Relaxed point defects in MgLi2Nb4O8 (P2/m)

Each is one defect in a periodic cell, named by the atoms that it adds and removes. Nearby atoms may have rearranged, and its site needn't be the most stable one. Unless it was free, the lattice is the bulk crystal's, which may come from another functional.

Nb in place of one Li atom (Li11Mg6Nb25O48, charge -2), loosely relaxed in r2SCAN:
90
Lattice="-10.0376 0 0.0295 -5.0188 8.7523 0.0148 0.085 0 -10.5211" pbc="T T T"
Mg -9.945 0.041 -10.47
Mg -5.069 2.942 -10.486
Mg -9.973 5.849 -10.49
O -5.711 4.469 -9.318
O -10.77 7.288 -9.268
O -5.741 7.317 -9.268
O -3.383 0.006 -9.18
O -10.775 1.474 -9.246
O -5.77 1.458 -9.218
O -3.415 2.91 -9.185
O -10.769 4.373 -9.249
O -8.406 5.832 -9.162
O -3.373 5.843 -9.174
O -8.409 0.003 -9.1
O -8.37 2.852 -9.012
Nb -1.645 0.004 -7.928
Nb -1.659 2.92 -7.93
Nb -4.168 4.369 -7.857
Nb -11.696 5.82 -7.898
Nb -6.678 5.824 -7.921
Nb -11.666 8.695 -7.885
Nb -4.134 1.459 -7.841
Nb -9.18 4.399 -7.81
Nb -9.158 7.292 -7.841
Nb -4.155 7.269 -7.83
Nb -9.131 1.426 -7.668
Nb -6.729 2.819 -7.636
O -0.856 1.445 -6.514
O -3.293 2.919 -6.509
O -10.908 4.403 -6.518
O -5.835 4.401 -6.505
O -3.308 5.813 -6.509
O -8.324 5.891 -6.499
O -10.843 7.251 -6.514
O -5.847 7.286 -6.525
O -8.288 8.742 -6.513
O -5.689 1.286 -6.425
O -13.307 8.603 -6.419
O -8.507 3.2 -6.291
Li -2.472 1.45 -5.266
Nb -7.518 1.559 -5.289
Li -10.16 2.998 -5.259
Li -2.476 4.384 -5.263
Li -4.984 5.823 -5.259
Li -4.827 2.995 -5.232
Li -7.494 4.559 -5.249
Li -9.995 5.822 -5.239
Li -12.502 7.167 -5.235
Li -7.492 7.295 -5.25
Li -9.896 8.663 -5.242
Li -5.102 8.666 -5.243
O -6.458 3.112 -4.158
O -9.308 1.305 -4.061
O -4.088 1.45 -3.988
O -1.658 2.922 -3.995
O -9.149 4.397 -3.963
O -4.085 4.401 -3.96
O -11.672 5.82 -3.964
O -6.665 5.877 -3.984
O -9.137 7.286 -3.951
O -4.134 7.26 -3.967
O -11.682 8.652 -4.025
O -6.698 8.74 -3.969
Nb -5.819 1.447 -2.754
Nb -8.267 2.811 -2.832
Nb -0.812 1.456 -2.675
Nb -5.824 4.401 -2.675
Nb -10.829 7.279 -2.65
Nb -3.289 2.915 -2.583
Nb -10.816 4.368 -2.623
Nb -13.327 5.825 -2.562
Nb -8.312 5.821 -2.558
Nb -5.823 7.288 -2.648
Nb -13.347 8.71 -2.58
Nb -8.32 8.751 -2.572
O -6.578 0.012 -1.375
O -6.624 2.875 -1.446
O -1.561 0.003 -1.338
O -9.214 1.456 -1.268
O -4.235 1.474 -1.25
O -11.578 2.91 -1.307
O -11.612 5.848 -1.318
O -6.578 5.84 -1.32
O -4.222 4.373 -1.246
O -9.277 4.463 -1.161
O -9.243 7.323 -1.214
O -4.21 7.294 -1.229
Mg -5.044 0.035 0.004
Mg -9.931 2.928 0.027
Mg -5.009 5.855 0.01

Nb in place of one Li atom (Li11Mg6Nb25O48, charge -4, atomic moments summing to 1.9 μB), loosely relaxed in r2SCAN:
90
Lattice="-10.0376 0 0.0295 -5.0188 8.7523 0.0148 0.085 0 -10.5211" pbc="T T T"
Mg -9.948 2.876 -10.473
Mg -10.072 8.743 -10.477
O -10.765 4.353 -9.262
O -5.742 4.379 -9.286
O -10.727 7.208 -9.309
O -5.751 7.286 -9.263
O -3.391 0.002 -9.185
O -10.758 1.434 -9.243
O -5.75 1.471 -9.242
O -3.372 2.914 -9.188
O -8.39 5.827 -9.161
O -3.384 5.829 -9.179
O -8.384 0.03 -9.066
O -8.414 2.913 -9.113
Nb -1.648 0.002 -7.924
Nb -1.63 2.918 -7.915
Nb -6.646 2.966 -7.889
Nb -6.678 5.842 -7.905
Nb -11.687 5.852 -7.904
Nb -4.122 1.461 -7.837
Nb -9.176 4.4 -7.815
Nb -4.133 4.372 -7.849
Nb -9.188 7.315 -7.836
Nb -4.155 7.268 -7.819
Nb -9.115 1.45 -7.693
Nb -6.772 0.12 -7.641
O -0.844 1.462 -6.503
O -3.26 2.932 -6.508
O -10.864 4.391 -6.503
O -5.819 4.419 -6.517
O -3.3 5.78 -6.507
O -8.324 5.862 -6.489
O -10.86 7.268 -6.498
O -5.885 7.26 -6.526
O -8.298 8.746 -6.489
O -5.678 1.627 -6.411
O -8.304 3.057 -6.422
O -13.542 8.489 -6.257
Li -2.473 1.468 -5.256
Li -4.873 2.998 -5.254
Li -2.472 4.37 -5.256
Li -5.145 8.675 -5.267
Nb -7.493 1.354 -5.235
Li -10.111 2.997 -5.227
Li -7.496 4.491 -5.242
Li -10.008 5.848 -5.241
Li -4.973 5.844 -5.241
Li -12.507 7.114 -5.231
Li -7.491 7.277 -5.241
Li -9.84 8.677 -5.217
O -11.487 8.483 -4.198
O -9.305 1.627 -4.064
O -6.7 3.056 -4.06
O -4.107 1.459 -4.008
O -1.685 2.939 -4.007
O -9.165 4.425 -3.962
O -4.124 4.393 -3.985
O -11.68 5.781 -3.975
O -6.654 5.86 -3.992
O -14.167 7.266 -3.958
O -9.095 7.262 -3.959
O -6.68 8.743 -3.993
Nb -8.223 0.105 -2.84
Nb -5.881 1.451 -2.793
Nb -0.834 1.464 -2.672
Nb -5.812 4.388 -2.668
Nb -10.827 7.274 -2.662
Nb -3.32 2.917 -2.599
Nb -8.351 2.965 -2.589
Nb -10.851 4.374 -2.63
Nb -8.303 5.845 -2.573
Nb -5.795 7.306 -2.645
Nb -8.315 8.748 -2.572
Nb -13.33 5.851 -2.55
O -6.608 0.038 -1.416
O -6.576 2.913 -1.367
O -11.615 2.919 -1.291
O -11.597 5.836 -1.303
O -6.589 5.826 -1.321
O -6.566 8.751 -1.311
O -4.23 1.434 -1.238
O -9.237 1.465 -1.239
O -9.238 4.383 -1.193
O -4.222 4.364 -1.218
O -4.256 7.21 -1.172
O -9.233 7.291 -1.214
Mg -5.036 2.878 -0.011
Mg -10.032 5.821 0.023
Mg -5.036 5.818 0.014
Mg -14.952 8.739 0.023

Nb in place of one Li atom (Li11Mg6Nb25O48, charge +3, atomic moments summing to 0.9 μB), loosely relaxed in r2SCAN:
90
Lattice="-10.0376 0 0.0295 -5.0188 8.7523 0.0148 0.085 0 -10.5211" pbc="T T T"
O -10.777 1.459 -9.225
O -5.76 1.459 -9.236
O -10.776 4.376 -9.226
O -5.76 4.374 -9.243
O -3.389 5.837 -9.151
O -10.779 7.295 -9.228
O -5.759 7.294 -9.241
O -3.395 0.006 -9.148
O -8.409 2.92 -9.131
O -3.391 2.914 -9.149
O -8.408 5.836 -9.138
O -13.428 8.751 -9.116
Nb -1.664 0.002 -7.917
Nb -6.673 2.935 -7.907
Nb -1.663 2.921 -7.917
Nb -11.696 5.836 -7.887
Nb -6.679 5.841 -7.902
Nb -11.696 8.742 -7.892
Nb -9.181 1.46 -7.818
Nb -4.14 1.464 -7.825
Nb -9.178 4.394 -7.818
Nb -4.148 4.378 -7.833
Nb -9.169 7.294 -7.818
Nb -4.161 7.284 -7.831
O -0.829 1.461 -6.552
O -5.816 1.462 -6.458
O -3.292 2.92 -6.517
O -8.341 2.971 -6.452
O -10.87 4.388 -6.528
O -5.848 4.375 -6.54
O -8.325 5.844 -6.505
O -3.306 5.826 -6.519
O -10.867 7.299 -6.523
O -5.855 7.287 -6.543
O -8.313 8.751 -6.503
O -13.362 8.703 -6.425
Li -2.47 1.459 -5.255
Li -2.475 4.387 -5.255
Li -5.161 8.647 -5.261
Nb -7.494 1.458 -5.243
Li -10.169 3.024 -5.248
Li -4.81 3.012 -5.229
Li -7.505 4.531 -5.246
Li -10.003 5.839 -5.234
Li -4.985 5.83 -5.247
Li -12.516 7.136 -5.23
Li -7.498 7.282 -5.24
Li -9.839 8.657 -5.215
O -9.168 1.453 -4.021
O -4.118 1.455 -3.96
O -1.652 2.916 -3.995
O -6.641 2.963 -4.041
O -4.111 4.381 -3.954
O -11.679 5.824 -3.961
O -6.66 5.843 -3.977
O -11.662 8.701 -4.015
O -6.673 8.748 -3.979
O -9.137 4.368 -3.945
O -14.156 7.295 -3.928
O -9.134 7.281 -3.939
Nb -10.844 1.453 -2.656
Nb -5.803 1.455 -2.662
Nb -5.805 4.385 -2.667
Nb -10.827 7.277 -2.65
Nb -5.817 7.289 -2.663
Nb -8.308 2.926 -2.576
Nb -3.282 2.914 -2.594
Nb -10.834 4.372 -2.649
Nb -13.326 5.828 -2.565
Nb -8.307 5.832 -2.581
Nb -13.329 8.733 -2.559
Nb -8.303 8.748 -2.58
O -1.556 0.003 -1.363
O -6.575 2.918 -1.351
O -4.207 1.457 -1.255
O -11.59 2.91 -1.333
O -4.207 4.374 -1.256
O -11.596 5.832 -1.331
O -6.577 5.831 -1.346
O -4.207 7.294 -1.253
O -11.595 8.749 -1.335
O -9.225 1.457 -1.246
O -9.225 4.373 -1.24
O -9.228 7.292 -1.242
Mg -5.027 -0.001 0.012
Mg -0.006 0 -0.001
Mg -10.042 2.916 0.028
Mg -5.026 2.916 0.012
Mg -10.045 5.835 0.026
Mg -5.025 5.834 0.012

Nb in place of one Li atom (Li11Mg6Nb25O48, charge +1, atomic moments summing to 2.7 μB), loosely relaxed in r2SCAN:
90
Lattice="-10.0376 0 0.0295 -5.0188 8.7523 0.0148 0.085 0 -10.5211" pbc="T T T"
Mg 0.085 0.001 -10.519
Mg -9.953 2.914 -10.488
O -5.757 4.373 -9.252
O -5.757 7.288 -9.257
O -10.773 1.456 -9.236
O -5.754 1.457 -9.241
O -3.379 2.917 -9.168
O -10.775 4.377 -9.241
O -8.407 5.84 -9.152
O -3.387 5.826 -9.169
O -10.776 7.293 -9.24
O -8.397 8.749 -9.155
O -8.403 0 -9.127
O -8.403 2.912 -9.129
Nb -4.119 1.456 -7.852
Nb -6.669 2.929 -7.896
Nb -1.653 2.92 -7.92
Nb -11.698 5.835 -7.891
Nb -6.678 5.835 -7.906
Nb -11.685 8.739 -7.881
Nb -6.673 8.748 -7.906
Nb -9.177 1.46 -7.806
Nb -9.177 4.398 -7.831
Nb -4.146 4.374 -7.84
Nb -9.166 7.299 -7.826
Nb -4.159 7.267 -7.846
O -5.731 1.458 -6.528
O -0.827 1.458 -6.543
O -3.286 2.915 -6.52
O -8.374 3.027 -6.476
O -10.87 4.387 -6.523
O -5.846 4.373 -6.534
O -8.326 5.848 -6.503
O -3.306 5.817 -6.516
O -10.863 7.295 -6.517
O -5.852 7.281 -6.538
O -13.394 8.637 -6.463
O -8.304 8.749 -6.504
Nb -7.494 1.456 -5.268
Li -2.463 1.46 -5.259
Li -2.47 4.38 -5.26
Li -4.993 5.827 -5.255
Li -5.106 8.675 -5.262
Li -10.11 3.002 -5.249
Li -4.85 2.98 -5.24
Li -7.506 4.511 -5.24
Li -10.009 5.846 -5.239
Li -12.524 7.157 -5.229
Li -7.497 7.289 -5.244
Li -9.873 8.7 -5.234
O -1.655 0 -3.993
O -4.12 1.458 -3.965
O -1.659 2.918 -3.993
O -6.636 2.997 -3.988
O -4.119 4.38 -3.961
O -11.682 5.823 -3.966
O -6.663 5.846 -3.981
O -11.648 8.671 -3.979
O -9.218 1.463 -3.942
O -9.14 4.375 -3.944
O -14.159 7.293 -3.93
O -9.134 7.285 -3.943
Nb -5.804 1.457 -2.66
Nb -0.824 1.46 -2.664
Nb -5.81 4.397 -2.654
Nb -5.82 7.292 -2.658
Nb -8.319 2.934 -2.57
Nb -3.291 2.917 -2.592
Nb -10.84 4.371 -2.643
Nb -13.329 5.831 -2.564
Nb -8.308 5.835 -2.577
Nb -10.829 7.274 -2.64
Nb -13.336 8.735 -2.56
Nb -8.31 8.75 -2.578
O -6.582 0 -1.346
O -11.605 2.918 -1.315
O -6.58 2.92 -1.346
O -11.6 5.83 -1.32
O -6.581 5.841 -1.331
O -6.584 8.751 -1.332
O -9.232 1.459 -1.235
O -4.211 1.459 -1.244
O -9.23 4.376 -1.228
O -4.209 4.378 -1.245
O -9.229 7.293 -1.23
O -4.21 7.294 -1.244
Mg -5.036 -0.001 0.013
Mg -5.031 2.917 0.013
Mg -10.048 5.835 0.026
Mg -5.026 5.835 0.011

Nb in place of one Li atom (Li11Mg6Nb25O48, charge -1, atomic moments summing to 0.9 μB), loosely relaxed in r2SCAN:
90
Lattice="-10.0376 0 0.0295 -5.0188 8.7523 0.0148 0.085 0 -10.5211" pbc="T T T"
Mg -9.943 0.024 -10.487
Mg -5.055 2.939 -10.489
Mg -9.97 5.848 -10.49
O -5.724 4.45 -9.297
O -10.775 7.29 -9.256
O -5.744 7.313 -9.261
O -3.379 0.004 -9.173
O -10.755 1.47 -9.228
O -5.762 1.454 -9.224
O -3.407 2.912 -9.171
O -10.766 4.368 -9.24
O -8.407 5.838 -9.155
O -3.382 5.841 -9.167
O -8.41 0.003 -9.117
O -8.365 2.875 -9.057
Nb -1.66 2.919 -7.927
Nb -11.701 5.826 -7.895
Nb -6.679 5.828 -7.912
Nb -11.675 8.711 -7.884
Nb -6.668 8.749 -7.907
Nb -4.134 1.454 -7.837
Nb -9.166 4.397 -7.811
Nb -4.168 4.37 -7.848
Nb -9.163 7.293 -7.833
Nb -4.156 7.278 -7.829
Nb -9.16 1.448 -7.741
Nb -6.716 2.817 -7.69
O -0.855 1.451 -6.534
O -3.29 2.918 -6.516
O -10.905 4.403 -6.525
O -5.841 4.386 -6.514
O -3.311 5.819 -6.513
O -8.327 5.877 -6.497
O -10.853 7.261 -6.518
O -5.847 7.288 -6.526
O -8.291 8.742 -6.511
O -5.706 1.308 -6.445
O -13.337 8.657 -6.435
O -8.532 3.125 -6.316
Li -2.474 1.449 -5.258
Li -10.175 3.002 -5.257
Li -2.475 4.392 -5.258
Li -4.987 5.821 -5.253
Nb -7.505 1.568 -5.248
Li -4.813 3.001 -5.225
Li -7.499 4.538 -5.248
Li -9.998 5.824 -5.233
Li -12.508 7.182 -5.232
Li -7.494 7.289 -5.242
Li -9.892 8.669 -5.243
Li -5.108 8.67 -5.24
O -9.302 1.31 -4.05
O -6.439 3.086 -4.147
O -4.09 1.45 -3.975
O -1.661 2.921 -3.992
O -9.147 4.386 -3.966
O -4.083 4.4 -3.955
O -11.673 5.823 -3.963
O -6.662 5.869 -3.984
O -11.666 8.672 -4.018
O -6.697 8.74 -3.969
O -14.166 7.263 -3.932
O -9.137 7.285 -3.949
Nb -8.27 2.814 -2.806
Nb -5.809 1.449 -2.723
Nb -0.815 1.454 -2.675
Nb -5.821 4.399 -2.671
Nb -5.823 7.289 -2.651
Nb -3.287 2.916 -2.582
Nb -10.817 4.366 -2.631
Nb -13.324 5.825 -2.56
Nb -8.31 5.819 -2.565
Nb -10.829 7.279 -2.65
Nb -13.341 8.719 -2.581
Nb -8.316 8.746 -2.572
O -6.576 0.007 -1.363
O -6.621 2.883 -1.427
O -1.563 0.003 -1.338
O -9.217 1.455 -1.268
O -11.58 2.91 -1.309
O -11.606 5.845 -1.319
O -6.579 5.839 -1.323
O -4.23 1.472 -1.247
O -4.221 4.372 -1.243
O -9.271 4.46 -1.174
O -9.24 7.318 -1.216
O -4.209 7.293 -1.234
Mg -5.037 0.023 0.007
Mg -9.931 2.937 0.007
Mg -5.018 5.847 0.01

Nb in place of one Li atom (Li11Mg6Nb25O48, charge -3, atomic moments summing to 1 μB), loosely relaxed in r2SCAN:
90
Lattice="-10.0376 0 0.0295 -5.0188 8.7523 0.0148 0.085 0 -10.5211" pbc="T T T"
Mg -9.943 2.876 -10.474
Mg -9.948 5.822 -10.49
Mg -4.957 5.814 -10.503
Mg -10.08 8.744 -10.481
O -10.765 4.35 -9.26
O -5.743 4.38 -9.284
O -10.734 7.213 -9.307
O -5.749 7.287 -9.259
O -3.395 0.003 -9.184
O -10.751 1.429 -9.246
O -5.755 1.467 -9.24
O -3.372 2.915 -9.181
O -8.392 5.83 -9.157
O -3.387 5.829 -9.179
O -8.376 0.03 -9.062
O -8.412 2.915 -9.118
Nb -1.63 2.916 -7.919
Nb -6.645 2.971 -7.895
Nb -6.678 5.842 -7.905
Nb -11.694 5.852 -7.905
Nb -6.671 8.751 -7.912
Nb -4.122 1.459 -7.839
Nb -9.174 4.4 -7.817
Nb -4.135 4.375 -7.848
Nb -9.19 7.318 -7.838
Nb -4.151 7.266 -7.818
Nb -9.136 1.455 -7.724
Nb -6.773 0.128 -7.638
O -0.846 1.465 -6.509
O -3.259 2.932 -6.512
O -10.865 4.39 -6.505
O -5.823 4.418 -6.516
O -3.303 5.782 -6.503
O -8.327 5.859 -6.489
O -10.863 7.274 -6.497
O -5.885 7.262 -6.525
O -8.3 8.747 -6.489
O -5.68 1.628 -6.41
O -8.307 3.023 -6.425
O -13.544 8.509 -6.258
Li -2.47 1.467 -5.261
Li -4.868 3.002 -5.262
Li -2.471 4.369 -5.256
Li -5.149 8.676 -5.275
Nb -7.478 1.348 -5.203
Li -10.114 2.996 -5.23
Li -7.502 4.484 -5.249
Li -10.01 5.848 -5.245
Li -4.977 5.843 -5.242
Li -12.51 7.116 -5.233
Li -7.494 7.277 -5.242
Li -9.844 8.676 -5.214
O -11.493 8.475 -4.173
O -9.303 1.633 -4.057
O -4.096 1.47 -3.998
O -1.679 2.928 -3.986
O -6.692 3.059 -4.047
O -9.164 4.42 -3.956
O -4.121 4.383 -3.969
O -11.683 5.779 -3.966
O -6.661 5.855 -3.986
O -4.135 7.261 -3.98
O -6.676 8.747 -3.989
O -9.099 7.266 -3.95
Nb -8.257 0.099 -2.848
Nb -5.854 1.495 -2.808
Nb -0.816 1.454 -2.672
Nb -5.816 4.399 -2.668
Nb -10.827 7.272 -2.659
Nb -3.303 2.91 -2.586
Nb -8.34 2.975 -2.585
Nb -10.846 4.377 -2.627
Nb -8.311 5.847 -2.57
Nb -5.801 7.298 -2.639
Nb -8.309 8.748 -2.568
Nb -13.328 5.844 -2.543
O -6.614 0.066 -1.468
O -6.576 2.916 -1.379
O -1.54 0.004 -1.329
O -9.221 1.459 -1.261
O -11.603 2.91 -1.303
O -11.598 5.837 -1.305
O -6.597 5.824 -1.323
O -4.213 1.44 -1.239
O -9.238 4.38 -1.198
O -4.226 4.35 -1.232
O -4.263 7.196 -1.175
O -9.239 7.295 -1.218
Mg -5.035 2.877 -0.004
Mg -14.947 8.728 0.024

Nb in place of one Mg atom (Li12Mg5Nb25O48, charge +1, atomic moments summing to 1.8 μB), loosely relaxed in r2SCAN:
90
Lattice="-10.0376 0 0.0295 -5.0188 8.7523 0.0148 0.085 0 -10.5211" pbc="T T T"
Mg -4.941 0 -10.504
Nb 0.078 0 -10.518
Mg -4.939 2.899 -10.504
Mg -9.972 2.988 -10.481
Mg -9.96 5.854 -10.489
O -5.751 1.457 -9.229
O -10.819 1.552 -9.196
O -10.779 4.399 -9.21
O -5.757 4.364 -9.233
O -5.782 7.232 -9.245
O -10.768 7.301 -9.214
O -8.343 0.004 -9.132
O -3.382 0.006 -9.146
O -8.413 2.921 -9.13
O -3.388 2.927 -9.135
O -8.406 5.836 -9.125
O -3.389 5.838 -9.143
Nb -6.654 0.005 -7.868
Nb -1.668 0.013 -7.893
Nb -6.676 2.921 -7.881
Nb -1.667 2.944 -7.877
Nb -11.695 5.846 -7.863
Nb -6.686 5.824 -7.874
Nb -9.168 1.482 -7.793
Nb -4.145 1.466 -7.812
Nb -9.169 4.384 -7.797
Nb -4.153 4.381 -7.813
Nb -9.163 7.298 -7.798
Nb -4.144 7.286 -7.809
O -8.322 0.005 -6.493
O -3.295 0.003 -6.497
O -5.84 1.464 -6.517
O -0.826 1.462 -6.537
O -8.322 2.915 -6.483
O -3.305 2.925 -6.494
O -10.865 4.391 -6.5
O -5.847 4.379 -6.519
O -8.318 5.836 -6.481
O -3.304 5.841 -6.498
O -10.859 7.299 -6.503
O -5.847 7.303 -6.532
Li 0.034 0.001 -5.261
Li -2.477 1.451 -5.253
Li -4.979 0 -5.247
Li -7.494 1.458 -5.235
Li -9.998 2.921 -5.226
Li -4.984 2.916 -5.244
Li -7.491 4.378 -5.234
Li -2.473 4.375 -5.249
Li -9.998 5.836 -5.229
Li -4.983 5.831 -5.242
Li -12.511 7.295 -5.22
Li -7.493 7.301 -5.239
O -4.125 1.454 -3.969
O -6.666 2.917 -3.991
O -1.643 2.913 -4.003
O -9.137 4.373 -3.952
O -4.119 4.362 -3.972
O -11.679 5.828 -3.978
O -6.662 5.836 -3.989
O -9.145 7.288 -3.956
O -11.69 8.75 -3.974
O -6.664 8.748 -3.981
O -9.138 1.452 -3.941
O -14.159 7.288 -3.936
Nb -10.841 1.467 -2.665
Nb -5.821 1.454 -2.673
Nb -10.832 4.373 -2.659
Nb -5.816 4.369 -2.675
Nb -10.838 7.287 -2.659
Nb -5.818 7.27 -2.681
Nb -8.298 2.928 -2.597
Nb -3.29 2.908 -2.608
Nb -13.316 5.808 -2.594
Nb -8.309 5.833 -2.591
Nb -13.316 8.74 -2.581
Nb -8.332 8.746 -2.605
O -4.216 1.451 -1.257
O -11.595 2.915 -1.329
O -6.578 2.917 -1.346
O -4.206 4.355 -1.261
O -11.596 5.826 -1.336
O -6.572 5.832 -1.342
O -4.167 7.204 -1.279
O -11.603 8.747 -1.326
O -6.641 8.748 -1.342
O -9.203 1.518 -1.228
O -9.227 4.388 -1.238
O -9.233 7.297 -1.242
Mg -5.016 5.766 0.01

Nb in place of one Mg atom (Li12Mg5Nb25O48, charge +3), loosely relaxed in r2SCAN:
90
Lattice="-10.0376 0 0.0295 -5.0188 8.7523 0.0148 0.085 0 -10.5211" pbc="T T T"
Nb 0.078 0 -10.514
Mg -4.939 2.883 -10.504
Mg -9.956 3.04 -10.49
Mg -4.938 5.713 -10.504
Mg -9.962 5.87 -10.49
O -10.81 1.499 -9.291
O -5.794 7.248 -9.308
O -8.347 0.002 -9.223
O -5.754 1.454 -9.228
O -10.783 4.399 -9.212
O -5.764 4.352 -9.227
O -3.394 5.826 -9.156
O -10.774 7.301 -9.215
O -3.389 0 -9.148
O -8.413 2.928 -9.141
O -3.388 2.918 -9.137
O -8.411 5.836 -9.123
Nb -6.662 0.002 -7.891
Nb -1.672 0 -7.912
Nb -6.681 2.915 -7.889
Nb -1.668 2.936 -7.908
Nb -11.699 5.842 -7.874
Nb -6.69 5.816 -7.894
Nb -9.164 1.474 -7.828
Nb -4.153 1.457 -7.817
Nb -9.167 4.385 -7.803
Nb -4.149 4.371 -7.818
Nb -9.174 7.298 -7.803
Nb -4.148 7.282 -7.843
O -0.824 1.452 -6.574
O -5.844 7.301 -6.559
O -5.852 1.457 -6.536
O -8.33 2.904 -6.504
O -3.293 2.915 -6.512
O -10.87 4.376 -6.524
O -5.85 4.378 -6.538
O -8.316 5.837 -6.498
O -3.311 5.845 -6.519
O -10.873 7.3 -6.521
O -13.355 8.751 -6.511
O -8.314 8.751 -6.496
Li 0.037 0 -5.254
Li -4.983 0.001 -5.242
Li -7.501 1.454 -5.236
Li -2.463 1.455 -5.246
Li -10.002 2.911 -5.226
Li -4.981 2.916 -5.241
Li -7.493 4.376 -5.233
Li -2.474 4.377 -5.249
Li -10.003 5.837 -5.226
Li -4.981 5.842 -5.242
Li -12.522 7.299 -5.222
Li -7.484 7.298 -5.231
O -6.671 0.002 -3.977
O -1.629 0.001 -3.963
O -4.11 1.455 -3.953
O -6.669 2.918 -3.975
O -1.636 2.907 -3.984
O -4.115 4.378 -3.951
O -11.692 5.837 -3.961
O -6.655 5.849 -3.969
O -9.141 1.452 -3.916
O -9.136 4.373 -3.935
O -14.161 7.3 -3.9
O -9.132 7.295 -3.938
Nb -5.811 1.457 -2.671
Nb -10.838 4.38 -2.654
Nb -5.816 4.371 -2.669
Nb -10.83 7.293 -2.656
Nb -8.297 0 -2.576
Nb -10.836 1.47 -2.63
Nb -8.297 2.933 -2.578
Nb -3.284 2.914 -2.599
Nb -13.318 5.817 -2.564
Nb -8.304 5.837 -2.583
Nb -5.82 7.279 -2.645
Nb -8.322 8.751 -2.584
O -6.574 2.918 -1.35
O -6.576 0 -1.342
O -4.209 1.452 -1.26
O -11.591 2.925 -1.317
O -4.202 4.353 -1.26
O -11.597 5.835 -1.335
O -6.573 5.826 -1.331
O -6.634 8.751 -1.251
O -9.193 1.501 -1.161
O -9.222 4.4 -1.246
O -9.23 7.299 -1.245
O -4.177 7.256 -1.179
Mg -5.025 0.001 0.016

Nb in place of one Mg atom (Li12Mg5Nb25O48, charge -1), loosely relaxed in r2SCAN:
90
Lattice="-10.0376 0 0.0295 -5.0188 8.7523 0.0148 0.085 0 -10.5211" pbc="T T T"
Mg -4.957 0.003 -10.48
Mg -4.945 2.895 -10.473
Mg -9.955 5.872 -10.459
Nb 0.021 0.06 -10.241
O -0.945 1.761 -9.393
O -5.709 7.062 -9.285
O -5.749 1.447 -9.226
O -8.398 2.93 -9.176
O -5.753 4.338 -9.224
O -10.773 4.443 -9.211
O -10.745 7.294 -9.195
O -13.228 8.548 -9.196
O -3.412 2.925 -9.123
O -8.399 5.83 -9.121
O -3.35 5.767 -9.134
O -8.416 8.747 -9.15
Nb -1.591 0.002 -8.12
Nb -9.183 1.384 -8.027
Nb -6.688 2.906 -7.862
Nb -1.666 2.949 -7.875
Nb -6.686 5.81 -7.865
Nb -4.138 1.448 -7.788
Nb -9.165 4.365 -7.786
Nb -4.149 4.352 -7.783
Nb -11.68 5.824 -7.828
Nb -4.106 7.217 -7.811
Nb -9.147 7.297 -7.773
Nb -11.666 8.747 -7.843
O -0.774 1.391 -6.665
O -5.841 7.314 -6.577
O -8.332 0.004 -6.533
O -5.858 1.455 -6.485
O -3.297 2.906 -6.452
O -10.852 4.373 -6.457
O -5.843 4.374 -6.482
O -8.304 5.841 -6.453
O -10.862 7.29 -6.469
O -8.279 2.974 -6.446
O -3.293 5.812 -6.442
O -8.422 8.744 -6.402
Li 0.025 0.009 -5.352
Li -4.986 0.004 -5.257
Li -2.477 1.394 -5.325
Li -7.535 1.481 -5.297
Li -9.957 2.895 -5.307
Li -4.991 2.907 -5.257
Li -7.493 4.38 -5.252
Li -2.469 4.363 -5.254
Li -4.995 5.836 -5.253
Li -7.496 7.354 -5.298
Li -9.989 5.84 -5.242
Li -12.517 7.308 -5.231
O -6.685 0.008 -3.969
O -1.645 0.009 -3.983
O -6.671 2.922 -3.968
O -1.642 2.917 -4.003
O -4.127 4.378 -3.957
O -6.662 5.849 -3.973
O -11.686 5.851 -3.965
O -9.145 1.463 -3.93
O -4.133 1.463 -3.949
O -9.135 4.39 -3.937
O -14.166 7.306 -3.919
O -9.144 7.301 -3.929
Nb -5.828 1.463 -2.659
Nb -10.838 4.392 -2.664
Nb -5.821 4.378 -2.664
Nb -5.82 7.294 -2.652
Nb -8.317 0.005 -2.565
Nb -3.304 0.012 -2.597
Nb -10.846 1.477 -2.647
Nb -8.309 2.934 -2.581
Nb -3.294 2.919 -2.61
Nb -13.327 5.835 -2.575
Nb -8.307 5.849 -2.582
Nb -10.842 7.303 -2.645
O -6.584 0.007 -1.324
O -1.587 0.021 -1.329
O -6.581 2.925 -1.331
O -11.609 2.952 -1.346
O -4.204 4.357 -1.256
O -11.598 5.842 -1.324
O -6.574 5.833 -1.333
O -9.241 1.51 -1.208
O -4.219 1.464 -1.245
O -9.233 4.411 -1.24
O -9.234 7.307 -1.228
O -4.203 7.26 -1.241
Mg -10.071 3.04 0.022
Mg -4.97 5.745 0.013
